Relaxed crystal structures

Ti2VO4 (Fdd2), relaxed in r2SCAN+U:
{"group": "Fdd2", "cell": {"a": 9.823, "b": 9.999, "c": 6.056}, "sites": [["Ti", "16b", 0.027, 0.2547, 0], ["V", "8a", 0, 0, 0.2346], ["O", "16b", 0.1025, 0.3315, 0.2665], ["O", "16b", 0.1226, 0.3312, 0.7272]]}

Ti2VO4 (C2/m), relaxed in r2SCAN+U:
{"group": "I2/m", "cell": {"a": 5.29, "b": 3.072, "c": 10.037, "beta": 106.39}, "sites": [["V", "2a", 0, 0, 0], ["Ti", "4i", 0.4951, 0, 0.2242], ["O", "4i", 0.7902, 0, 0.149], ["O", "4i", 0.2718, 0, 0.3675]]}
